Relaxed structures from a DFT study of the aqueous cleavage of the Si-O bond of Si(OH)-O at a corner of the prism Si6O9, on the edge between its two triangles, whose other corners bear H (a cluster model of SiO2) by water (helped by H3PO4); 3 further explicit waters

They can include metastable forms and fragments. Learned potentials proposed many of the starting structures.

The reactants' complex (17 H, 18 O, 1 P and 6 Si atoms, singlet), relaxed in B3LYP-D4 in a continuum of water:
42
pbc="F F F"
O -0.347 0.816 -1.939
Si 0.821 0.195 -1.019
O 1.087 1.091 0.322
Si 1.399 0.681 1.88
O 3.021 0.719 2.099
Si 4.331 0.031 1.401
O 4.186 -1.604 1.499
Si 3.564 -2.715 0.456
O 1.992 -2.964 0.828
Si 0.63 -2.059 0.937
O 0.895 -0.874 2.039
O 0.42 -1.318 -0.523
O 3.653 -2.018 -1.032
Si 3.737 -0.446 -1.509
O 4.316 0.378 -0.208
O 2.227 0.085 -1.839
O -1.017 3.254 -1.521
O -2.856 0.015 -1.497
P -3.067 -0.49 -0.012
O -4.516 -0.054 0.384
O -3.215 -2.049 -0.082
O -1.995 -0.001 0.897
O -1.933 2.703 0.98
O -4.663 2.447 1.026
O -1.495 -3.132 -1.703
H -0.561 1.813 -1.837
H 0.746 1.572 2.829
H 5.547 0.508 2.048
H 4.294 -3.976 0.51
H -0.497 -2.91 1.289
H 4.588 -0.279 -2.681
H -0.271 3.872 -1.499
H -1.846 1.715 1.015
H -1.918 0.281 -1.711
H -4.611 0.936 0.63
H -2.572 -2.507 -0.723
H -1.454 3.043 1.751
H -1.322 3.168 -0.58
H -3.705 2.699 1.041
H -5.06 2.981 0.32
H -1.785 -3.097 -2.628
H -0.747 -2.508 -1.642

The products' complex (17 H, 18 O, 1 P and 6 Si atoms, singlet), relaxed in B3LYP-D4 in a continuum of water:
42
pbc="F F F"
O 0.723 -0.679 -1.285
Si -0.804 -1.177 -1.159
O -1.479 -0.604 0.242
Si -2.769 0.393 0.528
O -2.185 1.852 0.962
Si -1.537 3.199 0.315
O -2.362 3.593 -1.047
Si -2.047 3.292 -2.634
O -2.681 1.843 -3.036
Si -3.057 0.369 -2.459
O -3.563 0.517 -0.9
O -1.7 -0.558 -2.376
O -0.414 3.221 -2.745
Si 0.792 3.045 -1.637
O 0.005 2.857 -0.179
O 1.719 1.758 -1.946
O 3.301 -2.648 3.591
O 1.518 1.73 1.918
P 1.683 0.16 2.136
O 2.538 -0.046 3.339
O 0.224 -0.404 2.474
O 2.152 -0.475 0.832
O 1.018 -4.355 0.302
O 2.981 -2.879 1.057
O -0.817 -2.807 -1.161
H 1.293 -0.628 -0.444
H -3.621 -0.138 1.584
H -1.563 4.276 1.298
H -2.604 4.329 -3.496
H -4.076 -0.25 -3.3
H 1.645 4.232 -1.62
H 2.658 -3.12 4.142
H 3.023 -1.694 3.616
H 1.005 2.012 1.128
H 1.348 0.849 -1.835
H -0.357 -0.539 1.694
H 1.309 -5.082 -0.271
H 3.1 -2.929 2.076
H 2.669 -1.912 0.9
H 2.207 -3.49 0.77
H -1.663 -3.283 -1.133
H 0.387 -3.831 -0.241

An intermediate (17 H, 18 O, 1 P and 6 Si atoms, singlet), relaxed in B3LYP-D4 in a continuum of water:
42
pbc="F F F"
O 2.066 0.813 0.453
Si 0.899 -0.704 0.948
O -0.105 -1.99 1.473
Si -1.578 -2.575 1.182
O -1.459 -3.914 0.227
Si -0.681 -4.29 -1.156
O -1.226 -3.31 -2.363
Si -0.719 -1.833 -2.873
O -1.535 -0.676 -2.068
Si -1.746 -0.174 -0.516
O -2.401 -1.421 0.335
O -0.286 0.129 0.131
O 0.878 -1.739 -2.455
Si 1.769 -2.561 -1.321
O 0.915 -3.927 -0.998
O 1.896 -1.617 -0.016
O 1.344 -0.353 2.511
O 0.953 2.915 1.528
P -0.468 3.357 1.495
O -0.997 3.751 0.083
O -0.717 4.657 2.379
O -1.5 2.35 2.083
O -0.364 2.557 -2.074
O -0.81 0.668 3.878
O 1.873 0.976 -2.232
H 2.104 0.914 -0.535
H -2.314 -2.946 2.39
H -0.884 -5.697 -1.481
H -0.902 -1.67 -4.31
H -2.63 0.983 -0.506
H 3.093 -2.893 -1.839
H 2.044 0.305 2.627
H 0.468 2.028 -2.14
H 1.67 1.668 0.802
H -0.684 3.224 -0.744
H -0.136 5.409 2.17
H -0.311 3.215 -2.783
H 0.002 0.238 3.517
H -1.192 1.712 2.828
H -0.539 1.08 4.714
H 2.611 1.249 -2.797
H 1.6 0.093 -2.548

An intermediate (17 H, 18 O, 1 P and 6 Si atoms, singlet), relaxed in B3LYP-D4 in a continuum of water:
42
pbc="F F F"
O 1.51 2.89 1.697
Si 1.161 1.564 0.751
O 2.727 1.651 -0.046
Si 3.938 0.694 -0.485
O 3.925 0.475 -2.122
Si 2.767 0.023 -3.175
O 2.2 -1.461 -2.73
Si 0.935 -1.928 -1.804
O 1.43 -2.175 -0.261
Si 2.266 -1.309 0.879
O 3.667 -0.789 0.202
O 1.398 -0.006 1.289
O -0.12 -0.655 -1.803
Si 0.124 0.969 -2.103
O 1.475 1.03 -3.033
O 0.316 1.707 -0.688
O -0.475 -4.073 0.865
O -1.473 -0.844 1.75
P -2.74 -1.244 0.929
O -2.724 -2.806 0.926
O -2.543 -0.707 -0.547
O -4.043 -0.735 1.432
O -0.491 1.539 1.588
O -4.534 1.871 1.076
O -2.284 2.91 0.605
H 2.405 3.228 1.548
H 5.264 1.19 -0.116
H 3.292 0.007 -4.535
H 0.298 -3.14 -2.304
H 2.509 -2.192 2.016
H -1.019 1.521 -2.823
H -0.217 -4.346 1.76
H 0.252 -3.499 0.555
H -1.107 0.106 1.655
H -1.817 -3.275 0.894
H -1.653 -0.842 -0.955
H -0.436 1.807 2.519
H -3.214 2.473 0.801
H -4.4 0.897 1.242
H -4.918 2.229 1.892
H -1.484 2.3 1.022
H -2.168 2.947 -0.36
